Relaxed structures: Fm-3m LiF(100) on Fm-3m NiO(100)

2 cells of LiF(100) on 1 of NiO(100), with [011] along [011]; the film is strained by +4.7% and +4.5% in the plane and −2.6% along its normal. The learned potential PET-MAD placed the film on the substrate, for up to three pairs of terminations. DFT then relaxed up to 6 Å on each side of the interface, with the rest of the substrate held and the rest of the film rigid, and the same atoms of each slab alone.

The interface (18 F, 18 Li, 18 Ni and 18 O atoms), relaxed in r2SCAN+rVV10:
72
Lattice="2.9364 0 0 0 5.8625 0 0 0 48" pbc="T T F"
O 1.466 1.442 6.827
Ni 2.934 2.907 6.842
O 1.465 4.373 6.827
Ni 2.934 5.839 6.839
Ni 1.465 1.441 8.938
Ni 1.466 4.372 8.938
O 2.933 2.906 8.959
O 2.934 5.838 8.956
Ni 2.935 2.906 11.041
Ni 2.935 5.838 11.04
O 1.467 1.441 11.059
O 1.467 4.372 11.059
Ni 1.468 1.44 13.15
O 0 2.906 13.15
Ni 1.468 4.371 13.15
O 0 5.837 13.15
O 1.468 1.445 15.225
Ni 0 2.911 15.225
O 1.468 4.376 15.225
Ni 0 5.842 15.225
Ni 1.468 1.45 17.299
O 0 2.916 17.299
Ni 1.468 4.382 17.299
O 0 5.847 17.299
O 1.47 1.45 19.384
Ni 0.002 2.916 19.384
O 1.47 4.382 19.384
Ni 0.002 5.848 19.384
Ni 1.471 1.452 21.472
O 0.003 2.917 21.464
Ni 1.471 4.383 21.472
O 0.003 5.848 21.463
O 1.472 1.459 23.547
Ni 0.004 2.925 23.524
O 1.472 4.39 23.547
Ni 0.004 5.856 23.524
Li 1.472 1.454 25.579
F 0.004 2.92 25.64
Li 1.471 4.386 25.58
F 0.004 5.851 25.64
F 1.472 1.453 27.564
Li 0.003 2.918 27.58
F 1.472 4.384 27.564
Li 0.004 5.85 27.58
Li 1.472 1.452 29.512
F 0.004 2.918 29.512
Li 1.472 4.384 29.512
F 0.004 5.85 29.512
F 1.472 1.453 31.449
Li 0.004 2.918 31.449
F 1.472 4.384 31.449
Li 0.004 5.85 31.449
Li 1.472 1.453 33.382
F 0.004 2.918 33.382
Li 1.472 4.384 33.382
F 0.004 5.85 33.382
F 1.472 1.453 35.314
Li 0.004 2.918 35.314
F 1.472 4.384 35.314
Li 0.004 5.85 35.314
Li 1.472 1.453 37.247
F 0.004 2.918 37.247
Li 1.472 4.384 37.247
F 0.004 5.85 37.247
F 1.472 1.45 39.184
Li 0.015 2.925 39.195
F 1.472 4.381 39.184
Li 0.015 5.856 39.195
Li 1.474 1.453 41.085
Li 1.474 4.384 41.085
F 0.008 2.917 41.162
F 0.008 5.848 41.162

The strained slab of Fm-3m LiF(100) alone (18 F and 18 Li atoms), relaxed in r2SCAN+rVV10:
36
Lattice="2.9364 0 0 0 5.8625 0 0 0 28.8" pbc="T T F"
F 0.007 2.918 6.633
F 0.01 5.849 6.633
Li 1.471 1.442 6.693
Li 1.464 4.373 6.693
F 1.475 1.451 8.597
Li 0.001 2.914 8.583
F 1.475 4.382 8.596
Li 0.005 5.846 8.584
Li 1.469 1.448 10.532
F 0.006 2.918 10.531
Li 1.47 4.379 10.532
F 0.006 5.849 10.531
F 1.472 1.452 12.47
Li 0.004 2.918 12.47
F 1.472 4.384 12.47
Li 0.004 5.849 12.47
Li 1.472 1.452 14.403
F 0.004 2.918 14.403
Li 1.472 4.384 14.403
F 0.004 5.849 14.403
F 1.472 1.452 16.335
Li 0.004 2.918 16.335
F 1.472 4.384 16.335
Li 0.004 5.849 16.335
Li 1.472 1.452 18.268
F 0.004 2.918 18.268
Li 1.472 4.384 18.268
F 0.004 5.849 18.268
F 1.472 1.45 20.204
Li 0.015 2.925 20.216
F 1.472 4.381 20.204
Li 0.015 5.856 20.216
Li 1.474 1.452 22.106
Li 1.474 4.384 22.106
F 0.008 2.916 22.182
F 0.008 5.848 22.182
